Relaxed structures from a DFT study of one W atom on free-standing monolayer h-BN with a single N vacancy

They can include metastable forms and reference structures, such as a clean host or a free molecule. Learned potentials proposed many of the starting structures, and made any amorphous part.

A slab (B36N35W, net moment 1 μB), relaxed in r2SCAN+rVV10:
72
Lattice="14.9964 0 0 -7.4982 12.9873 0 0 0 14" pbc="T T F"
B 6.231 0.712 5.92
B 8.73 0.712 5.917
N 6.231 2.155 5.907
N 8.73 2.155 5.905
B 4.981 2.876 5.945
B 7.48 2.876 5.888
B 9.98 2.876 5.941
N 4.981 4.319 5.904
N 7.48 4.319 5.878
N 9.98 4.319 5.901
B 3.731 5.041 5.914
B 6.231 5.041 5.886
B 8.73 5.041 5.885
B 11.229 5.041 5.911
N -1.267 6.482 5.906
N 1.231 6.482 5.905
N 3.731 6.484 5.892
N 6.231 6.484 5.903
N 8.73 6.484 5.902
N 11.23 6.484 5.892
B -2.517 7.205 5.897
B -0.018 7.205 5.897
B 2.482 7.205 5.896
B 4.981 7.205 5.914
B 7.48 7.206 5.942
B 9.98 7.205 5.914
N -2.518 8.65 5.911
N -0.018 8.648 5.886
N 2.483 8.65 5.907
B -1.268 9.37 5.902
B 1.232 9.37 5.899
N -1.269 10.813 5.914
N 1.233 10.813 5.911
B -0.018 11.534 5.903
N -0.018 12.977 5.898
N 11.226 2.157 6.045
N -0.018 4.315 6.04
N 2.483 4.321 5.971
N 12.478 4.321 5.967
B -1.267 5.039 5.968
B 1.231 5.039 5.969
N 4.98 8.646 5.972
N 7.48 8.644 6.047
N 9.981 8.646 5.974
B -3.768 9.371 5.976
B 3.733 9.371 5.972
N 3.735 10.815 6.044
B -2.519 11.535 5.979
B 2.483 11.535 5.973
N -2.515 12.977 5.979
N 2.479 12.977 5.973
B 3.739 0.712 6.097
B 11.222 0.712 6.091
N 3.735 2.157 6.05
B 2.486 2.883 6.092
B 12.475 2.882 6.088
B 6.227 9.363 6.092
B 8.733 9.363 6.094
N -3.771 10.815 6.05
B -0.018 2.881 6.235
B -5.013 11.532 6.244
B 4.977 11.532 6.239
N 1.247 2.173 6.305
N 13.714 2.173 6.302
N 6.222 10.791 6.306
N 8.738 10.791 6.309
N -4.993 12.981 6.31
N 4.958 12.981 6.304
B 1.322 0.765 6.67
B 13.638 0.765 6.668
B 7.48 11.43 6.671
W 7.479 12.979 8.122

A slab (B36N35W, net moment 1 μB), relaxed in r2SCAN+rVV10:
72
Lattice="14.9964 0 0 -7.4982 12.9873 0 0 0 14" pbc="T T F"
W 7.482 12.975 5.876
B 1.324 0.764 7.329
B 13.639 0.764 7.326
B 7.481 11.429 7.33
N 1.247 2.174 7.692
N 13.714 2.173 7.688
N 6.222 10.79 7.694
N 8.739 10.791 7.697
N -4.993 12.981 7.696
N 4.958 12.981 7.689
B -0.018 2.881 7.757
B -5.013 11.532 7.765
B 4.977 11.532 7.759
B 3.739 0.712 7.911
B 11.222 0.712 7.903
N 11.226 2.157 7.948
B 2.486 2.883 7.909
B 12.475 2.882 7.903
B 6.227 9.363 7.911
B 8.733 9.363 7.912
N 3.735 2.157 7.956
N -0.018 4.315 7.954
N 2.482 4.321 8.03
N 12.478 4.321 8.025
B -1.267 5.039 8.027
B 1.231 5.039 8.028
N 4.98 8.646 8.031
N 7.48 8.644 7.957
N 9.981 8.646 8.034
B -3.769 9.371 8.034
B 3.733 9.371 8.03
N -3.771 10.815 7.962
N 3.735 10.815 7.956
B -2.519 11.535 8.033
B 2.483 11.535 8.028
N -2.515 12.977 8.033
N 2.479 12.978 8.026
B 6.231 0.712 8.089
B 8.73 0.712 8.085
N 6.231 2.155 8.1
N 8.73 2.155 8.096
B 4.981 2.876 8.061
B 7.48 2.876 8.116
B 9.98 2.876 8.056
N 4.981 4.319 8.1
N 7.48 4.319 8.124
N 9.98 4.319 8.096
B 3.731 5.041 8.089
B 6.23 5.041 8.118
B 8.73 5.041 8.116
B 11.229 5.041 8.085
N -1.267 6.482 8.094
N 1.231 6.482 8.094
N 3.731 6.484 8.111
N 6.23 6.484 8.101
N 8.73 6.484 8.101
N 11.23 6.484 8.11
B -2.517 7.205 8.106
B -0.018 7.205 8.105
B 2.481 7.205 8.105
B 4.981 7.205 8.09
B 7.48 7.206 8.062
B 9.98 7.205 8.09
N -2.519 8.65 8.098
N -0.018 8.648 8.12
N 2.482 8.65 8.095
B -1.268 9.37 8.107
B 1.232 9.37 8.105
N -1.27 10.813 8.097
N 1.233 10.813 8.095
B -0.018 11.535 8.106
N -0.018 12.977 8.109

A slab (B36N35W, net moment 3 μB), relaxed in r2SCAN+rVV10:
72
Lattice="14.9964 0 0 -7.4982 12.9873 0 0 0 14" pbc="T T F"
B 0.076 0.052 6.166
B 13.722 0.823 6.646
B 7.57 11.477 6.621
N 6.279 10.811 6.735
B 5.04 11.57 6.749
N 12.501 0.035 6.753
N 3.783 10.844 6.832
N 10.011 0.015 6.928
B 11.256 0.74 6.891
N 7.515 8.645 6.941
N -2.466 8.652 6.947
N 0.028 8.675 6.929
N 2.527 8.679 6.925
N 5.018 8.664 6.918
B -1.22 9.384 6.947
B 1.279 9.397 6.92
B 3.778 9.401 6.887
B 6.268 9.381 6.87
N 1.281 10.837 6.92
B 2.532 11.56 6.889
N 7.518 0.007 7.027
B 8.763 0.731 7.001
N -1.266 2.235 7.012
N 8.747 2.173 7.043
N 11.244 2.187 6.973
B 9.994 2.897 7.024
B 12.474 2.93 7.026
B -1.263 5.101 7.027
B 11.241 5.067 7.036
N -3.739 6.5 7.004
N -1.239 6.527 6.971
N 1.269 6.526 7.016
N 3.764 6.508 7.038
N 6.254 6.49 7.034
N 8.754 6.489 7.037
B -2.488 7.222 6.968
B 0.018 7.239 6.965
B 2.522 7.241 6.992
B 5.014 7.225 6.997
B 7.505 7.208 7.004
B 10.007 7.203 7.016
N -4.971 8.635 7.013
B -3.713 9.344 6.987
B 8.774 9.34 6.984
N -6.196 10.775 6.967
N -3.683 10.77 7.042
N -1.212 10.824 6.989
B 0.033 11.552 6.978
B 6.272 0.723 7.118
B 7.495 2.888 7.1
N 7.496 4.329 7.095
N 9.995 4.338 7.052
N -2.507 4.366 7.054
N -0.014 4.414 7.091
B 6.248 5.049 7.098
B 1.257 5.096 7.109
B 3.761 5.072 7.132
B 8.746 5.051 7.062
B -4.923 11.445 7.147
B -2.458 11.529 7.073
N 6.244 2.164 7.158
B 4.988 2.881 7.224
B -0.049 3.002 7.191
N 4.996 4.327 7.163
N 2.506 4.364 7.198
N -2.467 12.977 7.171
B 3.792 0.693 7.349
N 3.728 2.152 7.351
B 2.496 2.937 7.368
N 1.18 2.354 7.525
N -4.87 12.83 7.495
W 0.899 0.513 7.834

A slab (B36N35W, net moment 3 μB), relaxed in r2SCAN+rVV10:
72
Lattice="14.9964 0 0 -7.4982 12.9873 0 0 0 14" pbc="T T F"
B -5.722 12.735 5.848
W 0.533 0.827 6.985
N -4.98 12.888 7.174
B 3.73 0.715 7.505
B 7.569 11.634 7.453
N 6.283 10.882 7.598
B -4.977 11.48 7.645
N 4.976 0.002 7.665
B 6.225 0.731 7.745
N 3.71 2.15 7.699
B 6.263 9.43 7.733
N -6.23 10.817 7.743
B 5.005 11.549 7.732
N 7.475 0.012 7.81
B 8.721 0.736 7.842
B 13.644 0.711 7.78
N 6.224 2.173 7.751
B 4.968 2.886 7.764
B 7.475 2.899 7.82
N 4.979 4.332 7.849
N 5.008 8.692 7.798
N 7.494 8.675 7.826
B 3.75 9.396 7.816
N 3.749 10.836 7.789
B -2.499 11.546 7.782
B -0.006 11.556 7.846
B 2.495 11.556 7.843
N 9.968 0.014 7.865
N 12.44 -0.001 7.875
B 11.207 0.734 7.896
N -1.25 2.179 7.918
N 8.727 2.179 7.853
N 11.232 2.181 7.905
B 9.977 2.902 7.899
B 12.476 2.912 7.929
N 7.48 4.34 7.856
N 9.981 4.343 7.935
B 3.741 5.071 7.924
B 6.23 5.061 7.854
B 8.729 5.065 7.91
N 3.748 6.517 7.915
N 6.238 6.507 7.859
N 8.735 6.506 7.934
B 4.999 7.245 7.855
B 7.486 7.233 7.875
N 2.499 8.677 7.895
B 1.249 9.395 7.915
B 8.744 9.387 7.87
N -3.736 10.814 7.856
N -1.253 10.833 7.866
N 1.245 10.837 7.869
B 2.485 2.897 7.961
N 2.497 4.348 8.02
N 12.485 4.346 8.011
B 11.23 5.066 7.994
N 1.25 6.518 8.047
N 11.237 6.505 8.025
B -2.509 7.229 8.041
B -0.003 7.235 8.04
B 2.499 7.237 7.954
B 9.986 7.225 7.983
N -5.003 8.664 7.975
N -2.501 8.667 8.014
N -0.002 8.675 7.981
B -3.751 9.376 7.967
B -1.253 9.391 7.959
B 0 2.954 8.115
N -0.017 4.381 8.142
B -1.266 5.083 8.077
B 1.25 5.078 8.089
N -1.259 6.518 8.068
N 1.237 2.229 8.152

A slab (B36N35, net moment 1 μB), relaxed in r2SCAN+rVV10:
71
Lattice="14.9964 0 0 -7.4982 12.9873 0 0 0 14" pbc="T T F"
N 4.974 0 7.003
N 7.497 0.002 7
N 10.02 0 7.003
B 1.144 0.662 7.009
B 3.708 0.715 7.007
B 6.236 0.719 7.003
B 8.758 0.719 7.004
B 11.287 0.715 7.007
B 13.85 0.662 7.009
N -1.21 2.118 7.009
N 1.208 2.117 7.008
N 3.729 2.154 7.008
N 6.241 2.163 7.007
N 8.753 2.163 7.008
N 11.265 2.154 7.009
B -0.001 2.885 7.007
B 2.472 2.855 7.007
B 4.986 2.88 7.008
B 7.497 2.884 7.009
B 10.008 2.88 7.01
B 12.522 2.855 7.008
N -2.489 4.309 7.006
N -0.001 4.325 7.003
N 2.486 4.309 7.004
N 4.992 4.325 7.008
N 7.497 4.329 7.011
N 10.002 4.325 7.01
B -1.248 5.046 7.001
B 1.246 5.046 7
B 3.74 5.042 7.004
B 11.254 5.042 7.007
B 6.245 5.052 7.009
B 8.749 5.052 7.01
N -1.252 6.491 6.996
N 1.249 6.491 6.994
N 3.749 6.493 7.001
N 6.249 6.501 7.008
N 8.746 6.5 7.01
N 11.245 6.493 7.004
B -2.501 7.215 6.998
B -0.001 7.214 6.993
B 2.499 7.215 6.995
B 5.001 7.227 7.004
B 7.497 7.229 7.009
B 9.993 7.227 7.006
N -5.012 8.679 7.005
N -2.504 8.659 6.995
N -0.001 8.658 6.989
N 2.501 8.659 6.993
N 5.009 8.679 7.003
N 7.497 8.68 7.009
B -3.753 9.384 7.001
B -1.252 9.381 6.992
B 1.25 9.381 6.991
B 3.751 9.384 6.998
B 6.261 9.419 7.007
B 8.733 9.418 7.008
N -3.754 10.825 7.002
N -1.253 10.825 6.994
N 1.251 10.825 6.993
N 3.752 10.825 7
N -6.27 10.882 7.008
N 6.268 10.882 7.007
B -5.002 11.546 7.006
B -2.506 11.545 6.999
B -0.001 11.545 6.995
B 2.504 11.545 6.999
B 4.999 11.546 7.005
B 7.497 11.665 7.008
N -5.061 12.976 7.008
N 5.059 12.976 7.008
